Relaxed surfaces of Sr6PbZrB6O18 (R-3)

Miller indices refer to the conventional cell with roughly a = 12.4 Å, c = 9.4 Å. A slab's termination, or an adsorbate's site, needn't be the most stable one. Unless it was free, the lattice is the bulk crystal's, which may come from another functional.

A (10-11) slab (12 B, 36 O, 2 Pb, 12 Sr and 2 Zr atoms), relaxed in r2SCAN+rVV10 with the first 23 atoms held:
64
Lattice="7.813 0 0 -2.0249 7.5461 0 0 0 28.9468" pbc="T T F"
O -0.899 6.82 11.533
Sr 1.531 7.069 11.849
O 3.158 4.948 12.081
O 5.823 0.631 12.25
O -0.17 4.662 12.304
Sr 5.394 3.033 12.594
O 3.266 1.656 13.186
B 3.494 5.378 13.377
O 0.993 2.327 13.591
Pb 0 0 13.682
O 4.795 5.219 13.772
B 2.294 2.168 13.986
O 2.522 5.89 14.178
Sr 0.394 4.513 14.769
O 5.958 2.884 15.059
O -0.035 6.915 15.113
O 2.63 2.598 15.282
Sr 4.257 0.477 15.514
O 6.687 0.726 15.83
B 6.762 2.093 15.819
Sr 4.406 4.671 16.143
B -0.526 6.86 16.39
O -0.111 2.693 16.676
Sr 2.31 6.961 7.984
O 4.448 1.755 8.085
O 0.124 5.604 8.093
O 4.48 5.412 8.248
Sr 6.165 3.409 8.553
O 0.727 3.351 8.75
B 0.866 4.686 8.797
B 3.684 1.859 9.216
Sr -1.418 7.258 9.18
O 2.833 0.857 9.626
O 1.824 5.225 9.702
O 3.864 2.977 10.055
Zr 3.872 5.066 10.068
O 3.829 7.202 10.103
O 7.039 1.689 10.458
O 5.9 4.864 10.676
B 6.257 0.69 10.957
Sr 1.386 2.896 11.173
B -0.975 5.446 11.547
O -1.302 5.859 16.887
O 1.901 0.367 17.245
Zr 1.873 2.463 17.219
O 1.942 4.551 17.178
O 2.993 6.668 17.534
O 3.848 2.416 17.759
B 2.319 5.592 18.028
Sr 7.15 0.327 18.244
B 4.787 2.946 18.687
O 4.729 4.289 18.972
O 5.729 2.098 19.14
O 1.111 2.161 19.14
Sr -0.497 4.306 19.147
O 1.896 5.541 19.33
Sr 3.563 0.42 19.488
B 1.603 2.673 20.367
O -0.609 6.649 20.396
O 2.918 2.38 20.678
B -1.814 6.868 20.71
O 4.766 7.086 20.754
O 0.926 3.612 21.038
Pb 3.205 4.624 21.007

A (3-2-12) slab (24 B, 72 O, 4 Pb, 24 Sr and 4 Zr atoms), relaxed in r2SCAN+rVV10 with the first 58 atoms held:
128
Lattice="9.5103 0 0 -3.3271 14.2724 0 0 0 28.1027" pbc="T T F"
B 3.734 2.495 11.703
O 0.71 9.774 11.662
Sr 6.388 11.422 11.907
O 4.773 13.565 11.88
B 1.639 5.67 12.003
O -2.422 14.123 12.007
O 7.206 5.887 12.126
O 5.915 8.871 12.115
O 1.453 7.007 12.162
Sr -0.935 8.039 12.255
B 9.142 0.054 12.438
Sr 6.541 1.774 12.465
Pb 4.755 5.385 12.516
Zr 3.092 12.522 12.516
Sr 2.969 8.997 12.567
B 0.368 10.716 12.595
Sr 0.935 2.732 12.777
O 3.596 1.9 12.917
O 8.057 3.764 12.87
O 2.304 4.884 12.906
B 7.871 5.101 13.029
O -0.905 10.921 13.025
Sr -0.205 13.621 13.125
O 1.41 11.478 13.153
B 5.776 8.275 13.329
O 8.8 0.997 13.371
O 4.646 7.609 13.721
O 4.114 11.289 13.841
O 2.521 13.919 13.946
O -1.093 5.739 14.157
O 6.825 8.369 14.262
O 6.292 12.049 14.382
O 5.465 4.389 14.732
B 5.162 11.382 14.774
Sr 1.633 6.037 14.978
O 0.018 8.18 14.95
B 6.394 0.284 15.074
O 2.333 8.737 15.077
O 2.451 0.501 15.196
O 6.208 1.622 15.233
O 1.16 3.486 15.185
Sr 3.821 2.653 15.326
B 1.06 8.941 15.508
Sr -1.541 10.661 15.536
Pb 0 0 15.587
Sr 7.724 3.611 15.637
Zr -1.664 7.136 15.587
B 5.123 5.331 15.665
Sr 2.363 11.619 15.847
O -0.025 12.651 15.94
O 5.024 10.787 15.988
O 3.733 13.771 15.977
O 3.85 5.535 16.096
B -0.211 13.988 16.1
O 6.165 6.093 16.223
Sr 4.551 8.236 16.196
B 1.021 2.89 16.399
O 0.718 9.884 16.441
O 7.202 7.664 7.998
O -0.265 9.033 8.138
O 5.03 10.926 8.546
B -1.235 8.168 8.624
Pb -0.21 11.21 8.65
O 7.704 3.518 8.722
O 3.803 4.014 8.665
Sr 5.57 2.36 8.932
O 0.45 2.703 8.876
O 2.5 5.863 8.913
O 6.358 12.833 8.948
O 4.837 0.115 9.01
B 3.826 5.408 8.952
B 6.193 11.471 8.966
B 8.532 2.5 9.051
O 2.095 11.071 9.18
Sr 3.871 13.105 9.174
O 4.866 6.088 9.434
Sr 5.524 8.712 9.406
Zr 1.874 3.94 9.499
O 8.097 1.317 9.56
Sr 7.251 5.686 9.557
Sr 1.363 7.935 9.569
O -2.356 10.676 9.638
Sr 1.354 0.355 9.671
O -0.995 7.667 9.934
B 2.954 10.459 10.022
O 3.257 9.128 10.104
B 1.135 13.854 10.212
O -0.095 13.377 10.534
O 2.603 2.539 10.824
O 0.982 4.94 10.971
O 3.595 11.248 11.024
O 2.117 13.853 11.239
O 4.907 3.044 11.25
O -0.151 2.342 16.853
O -0.689 5.805 16.864
O 3.773 0.446 17.132
O 7.343 8.41 17.079
O 2.152 2.847 17.279
O 1.523 6.281 17.569
B 0.294 5.804 17.891
O -1.829 10.53 17.998
B -1.526 9.198 18.081
O 2.424 11.991 18.169
Sr 3.401 5.03 18.432
O 6.168 4.069 18.543
O 3.784 8.982 18.465
Sr 0.065 11.723 18.534
Sr 3.688 13.972 18.545
Zr 2.881 1.446 18.604
Sr 5.414 10.946 18.696
O 6.072 13.57 18.669
Sr 7.068 6.553 18.929
O -0.667 8.587 18.922
B 5.733 2.885 19.051
O -0.082 5.271 19.093
B 4.745 8.187 19.137
O 4.305 2.683 19.227
Sr 8.695 3.025 19.171
O 4.581 6.825 19.154
O -1.072 13.795 19.19
B -2.398 14.25 19.15
O 0.952 1.372 19.437
O 6.561 1.867 19.38
Pb 1.638 8.448 19.453
B 2.663 11.49 19.478
O 5.908 8.732 19.556
O 1.693 10.624 19.964
O 3.736 11.994 20.105

A (11-20) slab (12 B, 36 O, 2 Pb, 12 Sr and 2 Zr atoms), relaxed in r2SCAN+rVV10 with the first 22 atoms held:
64
Lattice="7.813 0 0 3.7632 8.6049 0 0 0 28.0534" pbc="T T F"
O 8.946 5.808 12.149
O 1.99 0.816 12.262
O 5.618 5.829 12.511
B 9.282 7.118 12.534
O 8.31 8.068 12.57
O 1.828 3.147 12.654
O 10.583 7.353 12.89
B 1.499 1.834 13.035
Sr 7.17 3.92 13.361
O 5.035 2.667 13.899
Sr 3.369 5.138 14.014
Sr 6.182 7.769 14.039
O 0.753 1.636 14.154
Sr 6.431 0.382 14.692
B 4.289 2.468 15.018
O 6.781 5.555 15.163
O 3.96 1.155 15.399
O 9.054 4.839 15.483
B 8.082 5.789 15.519
O 3.933 7.079 15.543
O 3.798 3.486 15.791
O 8.418 7.099 15.904
O 3.115 6.963 7.76
Sr 6.697 0.882 7.976
Sr 4.201 4.658 8.676
B 10.122 6.854 8.834
O 0.91 1.3 8.938
O 5.918 2.903 9.222
B 2.213 1.489 9.323
O 9.779 5.594 9.347
O 3.12 0.52 9.531
O 9.608 7.943 9.517
O 2.611 2.829 9.643
O 5.127 6.192 10.192
B 6.757 2.981 10.307
Sr 7.421 6.936 10.382
O 7.591 4.081 10.52
Zr 9.594 4.26 10.881
Pb 3.927 8.535 10.961
O 6.732 2.04 11.326
O 3.868 4.588 11.398
B 4.893 5.552 11.388
Sr 4.258 1.772 11.486
Sr 1.53 2.531 16.567
O 6.869 2.263 16.728
B 4.659 7.355 16.666
O 5.684 8.319 16.656
Pb 5.624 4.373 17.092
Zr 4.007 0.042 17.172
O 6.01 0.222 17.534
B 6.844 1.322 17.746
Sr 9.943 5.971 17.671
O 4.424 6.716 17.861
O 3.177 1.473 18.411
O 2.668 3.783 18.522
O 7.757 4.964 18.537
B 3.576 2.814 18.73
O 7.585 7.313 18.707
O 7.683 1.399 18.831
O 4.878 3.003 19.115
B 7.242 6.053 19.219
Sr 5.35 8.249 19.378
Sr 6.904 3.42 20.077
O 6.436 5.945 20.293

A (02-21) slab (18 B, 54 O, 3 Pb, 18 Sr and 3 Zr atoms), relaxed in r2SCAN+rVV10 with the first 36 atoms held:
96
Lattice="9.5103 0 0 -1.4281 9.4024 0 0 0 29.3377" pbc="T T F"
O 5.848 1.537 12.218
B -0.368 3.096 12.316
O -0.718 7.032 12.361
O 5.632 8.92 12.481
B 1.688 8.843 12.718
Pb 0 0 12.893
B 6.394 0.559 13.069
O 2.451 0.483 13.306
O 8.8 2.371 13.426
B 8.45 6.306 13.471
O 2.234 7.866 13.569
O 7.177 5.925 13.757
Sr 6.541 3.413 14.006
Sr 4.96 7.121 14.025
O 3.596 2.996 14.22
O 2.686 5.2 14.281
O -0.018 5.912 14.329
O 6.208 0.671 14.411
B 3.734 4.305 14.56
Sr 0.935 3.3 15.007
O 4.864 4.822 15.134
Zr 1.664 6.745 15.224
O 7.973 8.667 15.313
Sr 3.821 0.787 15.441
B -0.407 9.185 15.888
O 8.057 3.416 16.037
O 3.345 7.578 16.119
O 1.16 1.092 16.228
O 0.641 8.29 16.166
Sr 7.724 0.674 16.441
Sr 7.878 6.368 16.423
O 5.66 7.565 16.691
O 1.093 5.624 16.879
O 5.465 1.717 17.022
B 4.387 7.184 16.977
B 7.871 3.528 17.379
Pb 3.359 5.917 7.047
O 1.537 5.087 7.978
O 4.279 3.569 8.112
O 5.055 5.779 8.504
B 5.307 4.446 8.552
O 2.242 7.259 8.627
O 2.597 1.919 8.776
B 3.846 2.412 8.823
B 1.347 6.182 8.792
O 6.508 3.977 9.02
Sr 0.418 8.864 9.464
Sr 0.836 3.389 9.585
O 4.758 1.823 9.684
O 0.353 6.202 9.729
O 7.413 0.931 9.765
O 7.291 8.335 9.827
B 8.629 0.28 9.982
Sr 4.296 8.428 10.3
O 0.211 1.038 10.361
Zr 6.497 2.574 10.517
Sr 7.256 6.054 10.631
O 3.138 4.478 10.76
B 4.3 5.002 11.258
O 8.165 3.51 11.39
O 1.935 8.76 11.379
O 5.362 4.124 11.552
O 4.433 6.334 11.588
Sr 3.314 2.277 11.861
Sr 1.624 5.997 11.91
O 0.922 3.51 12.125
O 2.255 3.615 17.239
Pb 4.767 4.072 17.564
B 1.598 4.678 17.785
O 7.12 4.579 17.879
B 5.118 1.005 18.134
O 4.047 6.411 18.057
O 8.49 2.672 18.288
O 3.832 0.628 18.39
Sr 1.494 1.716 18.558
Sr 1.757 7.578 18.628
O 7.448 9.361 18.91
O 6.149 0.604 18.974
O 8.262 7.115 18.968
O 1.387 4.858 19.135
B -1.038 8.447 19.25
Sr 5.576 7.524 19.709
O 0.111 8.947 19.76
Sr 8.387 4.87 19.893
Zr 7.776 1.328 20.115
O 4.533 3.134 20.328
B 5.709 3.795 20.566
O 5.777 5.177 20.585
O 3.211 7.519 20.567
O 6.895 3.076 20.747
Sr 3.251 5.218 20.754
Sr 4.533 0.452 21.011
O 0.227 2.04 20.965
O 7.144 0.094 21.364
B 1.273 1.618 21.573
O 2.371 1.386 22.109

A (3-2-12) slab (24 B, 72 O, 4 Pb, 24 Sr and 4 Zr atoms), relaxed in r2SCAN+rVV10 with the first 54 atoms held:
128
Lattice="9.5103 0 0 -3.3271 14.2724 0 0 0 27.4709" pbc="T T F"
Sr 6.388 0.651 11.591
O 4.773 2.794 11.564
O 7.088 3.352 11.691
B -1.688 9.171 11.687
O 3.879 9.388 11.81
O -1.874 10.508 11.846
O 2.588 12.373 11.799
Sr 5.249 11.54 11.939
B 5.815 3.556 12.122
Sr 3.214 5.276 12.15
Zr 3.092 1.751 12.2
Pb 1.428 8.887 12.2
Sr -0.358 12.498 12.251
B -2.959 14.218 12.279
Sr 7.118 6.234 12.461
O 0.268 5.401 12.602
O 4.73 7.265 12.554
O -1.023 8.386 12.59
O 8.605 0.15 12.709
B 4.544 8.603 12.713
O 1.41 0.707 12.837
Sr -0.205 2.85 12.809
B 2.449 11.777 13.013
O 5.473 4.498 13.055
O 1.319 11.111 13.405
O 4.114 0.518 13.525
O 2.521 3.148 13.63
O 5.091 9.241 13.841
O 3.497 11.871 13.946
O 6.292 1.278 14.066
O 2.138 7.89 14.416
B 5.162 0.611 14.458
O 6.201 11.681 14.634
Sr -1.694 9.538 14.662
B 3.067 3.786 14.758
O -0.994 12.239 14.762
O -0.876 4.003 14.881
O 2.881 5.123 14.917
O 7.343 6.987 14.869
Sr 0.494 6.155 15.01
B -2.267 12.443 15.192
Sr 4.642 14.163 15.22
Pb 6.183 3.501 15.271
Sr 4.397 7.113 15.321
B 1.796 8.832 15.349
Zr 4.52 10.638 15.271
Sr 2.363 0.848 15.532
O -0.025 1.88 15.624
O 5.024 0.016 15.672
O 3.733 3 15.661
B -0.211 3.217 15.784
O 0.523 9.036 15.78
O 2.838 9.594 15.907
Sr 1.224 11.737 15.88
O 5.086 1.164 7.676
O -1.051 5.802 7.781
O 6.335 11.865 7.775
O 6.518 8.572 8.099
B 5.806 0.453 8.392
B 5.432 11.402 8.5
Sr 1.333 6.141 8.604
O -0.015 8.324 8.613
O 5.517 4.024 8.675
Sr 3.529 2.826 8.77
O 1.081 3.617 8.832
O 2.289 0.524 8.898
Zr 7.687 7.209 8.855
O 2.338 8.775 8.862
Pb 0.17 0.107 9.121
Sr -1.486 10.405 9.077
Sr 7.855 3.977 9.199
B 1.049 8.985 9.195
O 3.184 14.009 9.179
B 5.117 5.18 9.267
O 4.649 11.033 9.428
O 3.781 5.491 9.463
Sr 2.218 11.618 9.504
O -0.079 12.643 9.541
Sr 4.596 8.156 9.692
B -0.248 13.977 9.679
O 6.095 6.063 9.754
B 0.958 2.9 9.96
O 0.686 9.971 10.123
O -0.15 2.113 10.251
O -0.681 5.963 10.484
O 7.191 8.556 10.63
O 3.711 0.346 10.772
O 1.977 2.924 10.924
O 1.523 6.687 11.023
O -2.666 13.358 11.233
B 0.358 6.03 11.391
B 7.253 6.358 16.08
O -2.56 13.303 16.238
O 6.088 5.702 16.447
O 5.635 9.464 16.547
O 3.901 12.043 16.699
O 0.42 3.832 16.841
O -1.218 6.425 16.987
O -1.749 10.275 17.22
O 6.925 2.418 17.348
B 6.653 9.488 17.511
O 1.516 6.325 17.717
Sr 3.015 4.232 17.779
B 4.532 12.684 17.792
O 4.363 14.018 17.93
Sr 5.394 0.771 17.966
O 2.962 1.356 18.042
O 3.83 6.897 18.008
B 2.494 7.209 18.204
B 6.563 3.403 18.276
Sr -0.244 8.411 18.272
Pb -2.069 12.282 18.35
O 1.1 12.652 18.292
Sr -0.413 1.984 18.393
O 5.273 3.613 18.609
Zr -0.075 5.179 18.616
O 6.531 8.771 18.639
O 5.322 11.864 18.573
Sr 4.083 9.563 18.701
O 2.094 8.364 18.796
O 7.626 4.064 18.858
Sr 6.278 6.247 18.867
B 2.179 0.986 18.971
B 1.805 11.935 19.079
O 1.093 3.817 19.371
O 1.276 0.524 19.696
O -0.848 6.586 19.69
O 2.525 11.224 19.795

A (10-11) slab (24 B, 72 O, 4 Pb, 24 Sr and 4 Zr atoms), relaxed in r2SCAN+rVV10 with the first 50 atoms held:
128
Lattice="7.813 0 0 -3.7632 15.0921 0 0 0 29.6104" pbc="T T F"
Sr 6.282 5.996 12.358
Sr 0.493 13.542 12.358
O 3.266 1.044 12.648
O 5.291 8.59 12.648
O 0.899 5.787 12.702
O 2.924 13.334 12.702
O 3.853 4.332 12.871
O -1.935 11.878 12.871
Sr 1.382 3.311 13.103
Sr 3.407 10.857 13.103
B 2.294 0.473 13.408
O 0.993 0.899 13.419
B 4.319 8.019 13.408
O 3.018 8.445 13.419
Sr 5.394 2.08 13.732
Sr -0.394 9.626 13.732
B 0.974 6.276 13.979
B 2.999 13.822 13.979
O 4.655 6.955 14.265
O -1.133 14.502 14.265
O 0.17 7.264 14.455
O 2.195 14.81 14.455
O 5.899 4.503 14.769
Zr 3.907 5.093 14.805
O 1.914 5.683 14.841
O 0.111 12.049 14.769
Zr -1.882 12.639 14.805
O 3.939 13.229 14.841
O -0.17 2.922 15.156
O 1.855 10.468 15.156
O 3.158 3.231 15.346
O -2.63 10.777 15.346
B -0.974 3.91 15.631
B 1.051 11.456 15.631
Sr 0.394 0.56 15.879
Sr 2.419 8.106 15.879
O 4.795 1.741 16.192
B 3.494 2.167 16.202
O -0.993 9.287 16.192
B -2.294 9.713 16.202
Sr -1.382 6.875 16.507
Sr 0.643 14.421 16.507
O 3.96 5.854 16.739
O -1.828 13.4 16.739
O -0.899 4.398 16.908
O 1.126 11.945 16.908
O 2.522 1.596 16.962
O 4.547 9.142 16.962
Sr 1.531 4.19 17.252
Sr 3.556 11.736 17.252
O -0.354 11.296 7.094
O -2.309 14.981 7.686
O 2.466 9.76 7.829
Zr 0.446 9.836 7.875
B 1.354 1.015 8.204
O -0.677 8.203 8.313
O 3.997 7.932 8.462
O 4.508 0.175 8.634
Sr -0.902 13.181 8.611
B 3.165 8.944 8.747
O 1.372 2.133 8.823
Sr 4.534 5.671 8.919
O 1.044 6.618 8.951
B -0.229 7.087 9.029
B 1.59 14.441 9.29
O 2.979 14.367 9.258
Sr 0.458 4.351 9.658
O 0.26 10.696 9.699
Sr 2.717 11.82 9.698
O 5.655 3.508 9.841
O -1.162 6.452 9.843
O 3.038 9.365 10.075
O 0.999 13.443 10.071
Sr 3.716 1.809 10.17
Sr -2.251 9.023 10.248
O 2.659 4.068 10.801
O 4.851 11.388 10.792
B 6.213 2.9 10.944
B 0.539 10.254 11.008
O -1.777 13.458 11.056
Pb 4.004 15.09 11.135
O 4.053 5.988 11.198
Pb 2.008 7.548 11.237
O 5.846 1.619 11.337
O 0.035 9.03 11.371
B -2.224 12.263 11.531
B 3.501 4.801 11.595
O -0.668 3.581 11.713
O 1.227 11.049 11.865
O 0.798 6.683 17.745
O 2.693 14.151 17.897
B -1.476 12.931 18.016
B 4.249 5.469 18.079
O 1.99 8.702 18.24
O -0.058 1.021 18.274
Pb 0.017 10.184 18.373
O -2.028 11.744 18.412
Pb 5.834 2.642 18.475
O 3.802 4.274 18.554
B 1.485 7.478 18.602
B 3.625 14.832 18.667
O 4.987 6.345 18.818
O -0.634 13.664 18.809
Sr 2.072 0.831 19.44
Sr 4.275 8.709 19.363
O 1.026 4.289 19.54
O -1.013 8.367 19.535
O 3.187 11.28 19.767
O 4.183 14.224 19.77
Sr -0.692 5.912 19.912
O 1.765 7.036 19.911
Sr 1.567 13.381 19.952
B 0.435 3.291 20.32
O 6.859 3.365 20.352
B 2.254 10.645 20.581
O 0.981 11.114 20.659
Sr -2.509 12.061 20.692
O 4.416 0.507 20.788
B -1.14 8.788 20.864
O 1.28 2.465 20.977
Sr 2.927 4.551 21
O -1.972 9.8 21.149
O 2.702 9.529 21.297
B 4.434 1.625 21.406
Zr 1.578 7.896 21.736
O -0.441 7.972 21.781
O 4.334 2.751 21.924
O 2.379 6.436 22.517

A (02-21) slab (30 B, 90 O, 5 Pb, 30 Sr and 5 Zr atoms), relaxed in r2SCAN+rVV10 with the first 64 atoms held:
160
Lattice="9.5103 0 0 -1.4281 9.4024 0 0 0 38.6597" pbc="T T F"
Sr 0.935 3.3 15.007
O 4.864 4.822 15.134
Zr 1.664 6.745 15.224
O 7.973 8.667 15.313
Sr 3.821 0.787 15.441
B -0.407 9.185 15.888
O 8.057 3.416 16.037
O 3.345 7.578 16.119
O 1.16 1.092 16.228
O 0.641 8.29 16.166
Sr 7.724 0.674 16.441
Sr 7.878 6.368 16.423
O 5.66 7.565 16.691
O 1.093 5.624 16.879
O 5.465 1.717 17.022
B 4.387 7.184 16.977
O 2.304 3.605 17.142
B 7.871 3.528 17.379
Pb 4.755 4.087 17.554
B 1.639 4.647 17.73
O 7.206 4.57 17.967
B 5.123 0.991 18.132
O 4.045 6.458 18.087
O 8.418 2.551 18.23
O 3.85 0.61 18.418
Sr 1.633 1.806 18.686
Sr 1.786 7.501 18.667
O 8.351 7.083 18.881
O 7.441 9.287 18.942
O 6.165 0.597 18.99
O 1.453 4.759 19.072
B -1.021 8.392 19.221
Sr 5.69 7.388 19.668
O 0.109 8.91 19.795
Zr 7.847 1.43 19.885
O 4.646 3.352 19.974
Sr 8.576 4.875 20.102
B 5.776 3.87 20.549
O 3.302 7.503 20.698
O 0.018 2.263 20.78
O 6.825 2.975 20.827
O 5.915 5.179 20.889
Sr 4.551 1.053 21.084
Sr 2.969 4.761 21.102
O 2.333 2.25 21.352
O 7.276 0.309 21.54
B 1.06 1.869 21.638
O 0.71 5.804 21.683
O 7.06 7.692 21.803
B 3.116 7.615 22.04
Pb 0 8.175 22.215
B 6.394 8.734 22.391
O 2.451 8.658 22.628
O 0.718 1.143 22.748
B 0.368 5.079 22.793
O 3.662 6.638 22.891
O 8.605 4.698 23.079
Sr 7.969 2.186 23.328
Sr 6.388 5.894 23.347
O 5.024 1.768 23.542
O 4.114 3.972 23.603
O 1.41 4.685 23.651
O 6.208 8.846 23.733
B 5.162 3.077 23.882
Pb 3.473 5.913 7.052
O 1.633 5.11 7.957
O 4.349 3.552 8.102
B 5.396 4.401 8.54
O 5.169 5.742 8.519
O 2.352 7.273 8.625
O 2.667 1.9 8.742
B 3.912 2.396 8.819
B 1.443 6.206 8.771
O 6.595 3.907 8.979
Sr 0.494 8.896 9.445
Sr 0.94 3.402 9.573
O 4.812 1.823 9.7
O 0.431 6.233 9.687
O 7.449 0.904 9.812
O 7.388 8.348 9.763
B 8.692 0.286 9.959
O 0.267 1.057 10.332
Sr 4.307 8.404 10.287
Sr 7.372 6.026 10.425
Zr 6.555 2.567 10.54
O 3.166 4.457 10.738
B 4.321 5.005 11.233
O 8.272 3.558 11.28
O 1.992 8.782 11.386
O 5.415 4.156 11.498
O 4.4 6.33 11.595
Sr 3.345 2.284 11.898
Sr 1.648 5.997 11.92
O 0.989 3.51 12.138
B -0.309 3.112 12.25
O 5.853 1.616 12.286
O -0.782 6.906 12.293
O 5.548 8.92 12.45
B 1.718 8.859 12.722
Pb 8.039 9.355 12.856
B 6.366 0.573 13.073
O 2.408 0.461 13.282
O 8.763 2.353 13.309
B 8.436 6.261 13.461
O 2.252 7.891 13.582
O 7.193 5.921 13.88
Sr 6.553 3.444 14.004
Sr 4.98 7.106 14.007
O 3.582 2.984 14.287
O 2.685 5.194 14.301
O 0.02 5.927 14.291
O 6.213 0.652 14.425
B 3.73 4.303 14.591
Sr 2.362 2.09 24.31
O 6.269 3.574 24.539
Zr 3.086 5.523 24.549
O -0.137 7.56 24.627
Sr 3.848 8.959 24.726
B 1.037 8.025 25.146
O 0.044 2.006 25.313
O 4.753 6.374 25.432
O 2.038 7.082 25.418
O 1.267 9.325 25.459
Sr -0.192 5.308 25.745
Sr 7.688 8.9 25.843
O 7.07 6.369 25.965
O 6.866 0.639 26.245
O 2.447 4.491 26.252
B 5.808 5.973 26.274
O 3.696 2.507 26.537
B -0.109 2.29 26.634
Pb 6.24 2.921 26.875
O 8.649 3.38 27.043
B 3.02 3.539 27.115
O 5.482 5.234 27.374
B 5.136 9.317 27.377
O 0.505 1.519 27.619
O 3.87 8.901 27.661
Sr 2.957 0.561 27.815
Sr 3.221 6.435 27.931
O -0.642 8.195 28.174
O 6.198 8.943 28.195
O 0.154 5.955 28.259
O 2.842 3.695 28.473
B 0.384 7.287 28.515
Sr 7.014 6.365 29.014
O 1.541 7.787 29.001
Sr 0.316 3.707 29.127
Zr 9.246 0.182 29.41
O 7.229 4.003 29.833
O 5.982 1.943 29.86
B 7.162 2.621 29.93
O 4.674 6.376 29.857
O 8.374 1.924 30.043
Sr 4.704 4.059 30.052
O 1.704 0.798 30.257
Sr 4.579 8.72 30.32
O 7.148 8.335 30.627
B 2.73 0.325 30.865
O 3.802 0.045 31.428
